Relaxed surfaces of Te6Ge2Sr3 (R-3c)

Miller indices refer to the conventional cell with roughly a = 12.8 Å, c = 16.9 Å. A slab's termination, or an adsorbate's site, needn't be the most stable one. Unless it was free, the lattice is the bulk crystal's, which may come from another functional.

A (01-12) slab (8 Ge, 12 Sr and 24 Te atoms), relaxed in r2SCAN with the first 14 atoms held:
44
Lattice="9.3675 0 0 0 12.9829 0 0 0 28.8869" pbc="T T F"
Ge 3.59 0 12.036
Ge 8.274 6.491 12.036
Te 3.666 2.429 12.882
Te 8.349 4.062 12.882
Te 9.351 8.198 13.633
Te 4.667 11.277 13.633
Sr 6.47 1.229 14.443
Sr 1.786 5.263 14.443
Te 3.588 8.198 15.254
Te 8.272 11.277 15.254
Te 9.274 2.429 16.005
Te 4.59 4.062 16.005
Ge 9.349 0 16.851
Ge 4.665 6.491 16.851
Te 8.263 4.878 8.387
Te 3.899 1.935 8.488
Sr 6.625 7.847 8.482
Te 0.138 9.017 9.227
Te 4.922 10.521 9.292
Ge 4.88 0.08 9.966
Ge 0.154 6.524 9.956
Sr 1.151 2.63 10.475
Sr 5.799 3.752 10.586
Te 2.514 5.858 10.737
Te 7.229 0.71 10.922
Te 1.193 12.37 11.396
Te 5.812 7.106 11.53
Sr 2.685 9.278 11.634
Sr 7.457 10.437 11.788
Sr 0.798 9.037 17.099
Sr 5.571 10.196 17.253
Te 2.443 12.368 17.357
Te 7.062 7.105 17.491
Te 1.027 5.781 17.965
Te 5.741 0.633 18.15
Sr 2.456 2.74 18.301
Sr 7.104 3.861 18.412
Ge 3.376 6.411 18.921
Ge 8.102 12.95 18.931
Te 3.334 8.954 19.595
Te 8.118 10.457 19.66
Te 4.356 4.556 20.399
Sr 1.631 11.628 20.405
Te 9.36 1.614 20.5

A (0001) slab (8 Ge, 12 Sr and 24 Te atoms), relaxed in r2SCAN with the first 22 atoms held:
44
Lattice="12.9829 0 0 -6.4915 11.2436 0 0 0 24.6926" pbc="T T F"
Te 7.214 1.36 10.509
Te 4.062 4.316 10.509
Te 8.198 5.568 10.509
Ge 0 0 10.742
Sr 3.86 0.81 10.942
Sr 10.352 2.938 10.942
Sr 5.263 7.496 10.942
Ge 6.491 3.748 11.141
Te 0.723 2.388 11.374
Te -4.785 9.424 11.374
Te 4.062 10.676 11.374
Te -0.723 5.108 13.318
Te 2.429 8.063 13.318
Te -1.706 9.316 13.318
Ge 6.491 3.748 13.551
Sr 7.72 0 13.751
Sr 2.631 4.558 13.751
Sr -3.86 6.686 13.751
Ge 0 7.496 13.95
Te 4.785 1.928 14.183
Te 8.921 3.18 14.183
Te 5.769 6.135 14.183
Ge 0 7.496 7.483
Te 2.406 0.712 7.69
Te 11.163 1.727 7.69
Te 5.905 8.804 7.69
Ge 0 0 8.319
Sr 0.905 3.759 8.327
Te -1.822 5.799 8.274
Te 2.381 6.767 8.274
Sr -3.688 8.58 8.327
Te -0.559 9.922 8.274
Sr 2.784 10.148 8.327
Te 10.602 0.729 16.419
Te 1.822 1.697 16.419
Sr -0.905 3.737 16.366
Ge 0 7.496 16.374
Sr 3.708 8.592 16.366
Te 7.05 8.817 16.419
Sr -2.803 10.159 16.366
Te 1.82 5.768 17.002
Te -2.406 6.783 17.002
Te 0.586 9.935 17.002
Ge 0 0 17.209

A (01-15) slab (16 Ge, 24 Sr and 48 Te atoms), relaxed in r2SCAN with the first 42 atoms held:
88
Lattice="12.9829 0 0 6.4915 19.5633 0 0 0 29.6517" pbc="T T F"
Te 13.706 8.399 12.137
Sr 3.86 10.034 12.099
Ge 12.983 10.868 12.057
Te 11.277 1.205 12.265
Sr 7.72 18.797 12.404
Te 17.768 16.826 12.543
Sr 10.352 7.996 12.71
Te 7.214 9.631 12.671
Ge 6.491 7.163 12.751
Te 8.921 15.627 12.903
Te 4.062 6.801 13.52
Sr 15.614 14.431 13.713
Ge 6.491 15.264 13.671
Te 5.769 12.796 13.752
Te 8.198 5.601 13.879
Sr 5.263 3.63 14.019
Te 8.198 1.659 14.158
Sr 9.123 12.393 14.324
Te 12.26 14.028 14.285
Ge 12.983 11.56 14.366
Te 4.062 0.46 14.518
Te 15.412 11.197 15.134
Ge 6.491 0.098 15.286
Sr 16.843 18.828 15.328
Te 13.706 17.193 15.366
Te 11.277 9.998 15.494
Sr 14.212 8.027 15.633
Te 11.277 6.056 15.772
Sr 10.352 16.79 15.939
Te 7.214 18.425 15.9
Ge 6.491 15.956 15.98
Te 2.429 4.857 16.132
Te 17.045 15.594 16.749
Sr 9.123 3.661 16.942
Ge 12.983 4.494 16.9
Te 12.26 2.026 16.981
Te 8.198 14.395 17.108
Sr 5.263 12.424 17.248
Te 8.198 10.453 17.387
Te 5.769 3.258 17.514
Ge 6.491 0.79 17.595
Sr 2.631 1.623 17.553
Te 2.031 3.456 7.772
Te 10.611 2.414 8.018
Ge 13.04 2.124 8.774
Te 7.139 19.144 8.983
Ge 13.016 17.842 9.146
Sr 3.71 1.008 9.231
Te 7.05 0.821 9.275
Te 4.868 8.266 9.258
Sr 7.877 9.731 9.548
Te 9.007 6.818 9.639
Sr 16.754 19.092 9.591
Te 10.624 17.295 10.031
Te 14.833 16.403 10.348
Te 5.89 4.056 10.42
Ge 6.509 6.564 10.403
Sr 2.696 5.418 10.464
Sr 9.296 3.656 10.919
Te 14.729 12.402 10.888
Sr 12.11 14.546 10.989
Ge 13.002 2.774 11.113
Te 10.533 11.382 11.164
Te 12.408 5.245 11.319
Te 2.422 2.355 12.066
Te 4.07 9.302 17.586
Te 7.067 6.412 18.333
Te 8.941 0.276 18.487
Ge 6.472 8.883 18.539
Sr 10.178 8.001 18.733
Sr 13.856 16.675 18.663
Te 11.237 18.819 18.764
Ge 12.966 5.093 19.249
Sr 3.795 6.239 19.188
Te 13.584 7.602 19.232
Te 11.133 14.818 19.304
Te 15.342 13.926 19.62
Te 10.467 4.84 20.013
Sr 11.597 1.926 20.104
Sr 9.212 12.128 20.061
Te 1.623 3.391 20.394
Sr 15.764 10.649 20.421
Te 12.424 10.836 20.376
Ge 12.95 13.379 20.506
Te 5.844 12.077 20.669
Ge 6.435 9.533 20.878
Te 8.863 9.243 21.633
Te 4.46 8.201 21.88

A (10-14) slab (12 Ge, 18 Sr and 36 Te atoms), relaxed in r2SCAN with the first 22 atoms held:
66
Lattice="12.9829 0 0 0 16.0096 0 0 0 26.1555" pbc="T T F"
Sr 11.754 6.96 11.646
Sr 1.229 14.965 11.646
Te 1.706 5.306 12.727
Te 11.277 13.311 12.727
Ge 0 3.38 12.774
Ge 0 11.385 12.774
Te 7.214 2.025 13.033
Te 5.769 10.03 13.033
Sr 3.86 2.692 13.245
Te 10.554 4.134 13.167
Sr 9.123 10.697 13.245
Te 2.429 12.139 13.167
Sr 10.352 0.699 13.992
Sr 2.631 8.704 13.992
Te 8.921 7.262 14.07
Te 4.062 15.267 14.07
Te 0.723 1.366 14.204
Te 12.26 9.371 14.204
Ge 6.491 0.011 14.463
Te 4.785 6.09 14.51
Ge 6.491 8.016 14.463
Te 8.198 14.095 14.51
Ge 6.454 5.524 7.962
Ge 6.529 13.529 7.962
Te 4.701 7.561 8.617
Te 8.282 15.566 8.617
Te 8.921 6.267 8.794
Te 4.061 14.271 8.794
Te 12.436 4.518 9.045
Te 0.547 12.523 9.045
Sr 2.833 5.07 9.568
Sr 10.15 13.074 9.568
Sr 9.25 3.278 9.991
Sr 3.733 11.283 9.991
Te 5.907 3.815 10.139
Te 7.076 11.82 10.139
Te 2.505 1.731 10.206
Te 10.478 9.736 10.206
Sr 5.78 0.457 10.267
Sr 7.203 8.461 10.267
Ge 0.057 2.522 10.524
Ge 12.926 10.526 10.524
Te 11.291 0.619 10.575
Te 1.691 8.624 10.575
Sr 7.791 4.492 15.772
Sr 5.192 12.497 15.772
Ge 6.566 0.806 16.747
Te 4.861 2.77 16.717
Ge 6.417 8.811 16.747
Te 8.122 10.775 16.717
Sr 2.474 0.452 16.998
Sr 10.509 8.457 16.998
Te 8.973 1.628 17.1
Te 4.01 9.633 17.1
Te 0.791 7.556 17.325
Te 12.192 15.561 17.325
Sr 3.818 6.239 17.68
Sr 9.165 14.244 17.68
Ge 12.858 5.292 17.872
Ge 0.125 13.297 17.872
Te 10.386 5.336 18.126
Te 2.597 13.341 18.126
Te 1.718 3.676 18.331
Te 7.055 6.841 18.283
Te 11.265 11.68 18.331
Te 5.928 14.846 18.283
